Relaxed structures: Pt3Ga

The cell and atoms relaxed within their starting symmetry. The learned potential PET-MAD chose the sites of any additives.

The crystal (Pt3Ga), relaxed in r2SCAN:
{"group": "P4/mbm", "cell": {"a": 5.499, "c": 7.915}, "sites": [["Ga", "4f", 0, 0.5, 0.263], ["Pt", "4e", 0, 0, 0.2457], ["Pt", "4g", 0.1894, 0.6894, 0], ["Pt", "4h", 0.2308, 0.2692, 0.5]]}
